Relaxed structures from a DFT study of the gas-phase reaction MoOCl4 + Si(OCH3)(OSiH3)3 → MoO(OSi(OSiH3)3)Cl3 + CH3Cl; second reactant: a molecular model of a methoxy group, surface modeled: silica

They can include metastable forms and fragments. Learned potentials proposed many of the starting structures.

A free molecule (3 Cl, 9 H, 1 Mo, 5 O and 4 Si atoms, singlet), relaxed in ωB97X-D3(BJ):
22
pbc="F F F"
Mo -1.418 -0.097 -2.036
Cl -3.436 -0.652 -1.095
Cl -0.937 -2.355 -1.94
Cl -1.878 2.06 -1.322
O -1.732 0.062 -3.629
O 0.385 0.269 -1.852
Si 0.855 0.161 -0.26
O 1.392 1.561 0.287
Si 0.884 3.055 0.78
H 0.69 3.933 -0.395
H -0.381 2.909 1.541
H 1.944 3.601 1.659
O 1.955 -0.977 -0.059
Si 2.168 -2.618 -0.08
H 2.26 -3.092 -1.478
H 1.033 -3.266 0.621
H 3.433 -2.893 0.639
O -0.603 -0.247 0.36
Si -1.484 -0.335 1.768
H -0.53 -0.126 2.886
H -2.511 0.726 1.757
H -2.09 -1.681 1.848

The products' complex (1 C, 4 Cl, 12 H, 1 Mo, 5 O and 4 Si atoms, singlet), relaxed in ωB97X-D3(BJ):
27
pbc="F F F"
Mo 0.844 1.805 -1.464
Cl 1.887 1.877 0.636
Cl 2.439 -0.703 -1.629
Cl 0.304 1.073 -3.56
Cl 2.852 2.556 -2.246
O -0.011 3.193 -1.4
C 1.26 -1.986 -1.987
H 0.428 -1.536 -2.542
H 1.765 -2.743 -2.597
H 0.916 -2.41 -1.038
O -0.271 0.581 -0.682
Si -0.684 -0.313 0.653
O -1.855 -1.301 0.152
Si -2.939 -1.28 -1.089
H -3.597 0.048 -1.169
H -3.945 -2.336 -0.83
H -2.235 -1.557 -2.367
O -1.203 0.687 1.795
Si -1.147 2.225 2.385
H -0.002 2.37 3.312
H -2.416 2.451 3.119
H -1.039 3.19 1.266
O 0.566 -1.192 1.145
Si 1.764 -1.163 2.283
H 3.075 -1.026 1.613
H 1.708 -2.458 3.006
H 1.538 -0.051 3.236

The reactants' complex (1 C, 4 Cl, 12 H, 1 Mo, 5 O and 4 Si atoms, singlet), relaxed in ωB97X-D3(BJ):
27
pbc="F F F"
Mo -1.293 -2.245 1.539
Cl -2.362 -0.208 1.349
Cl 0.254 -1.306 2.905
Cl 0.146 -3.98 1.164
Cl -2.461 -2.899 -0.325
O -2.252 -2.92 2.667
C 0.577 -1.984 -1.309
H -0.073 -2.859 -1.399
H 0.532 -1.406 -2.244
H 1.612 -2.298 -1.122
O 0.111 -1.178 -0.2
Si 0.453 0.449 -0.374
O -0.627 1.11 -1.365
Si -2.185 1.09 -1.893
H -2.684 -0.304 -1.946
H -2.191 1.678 -3.255
H -3.033 1.909 -0.996
O 1.919 0.54 -1.054
Si 3.352 1.213 -0.594
H 3.894 0.494 0.585
H 3.158 2.645 -0.257
H 4.288 1.084 -1.736
O 0.506 1.18 1.053
Si -0.256 2.296 1.995
H 0.721 3.377 2.278
H -0.682 1.664 3.263
H -1.423 2.859 1.274
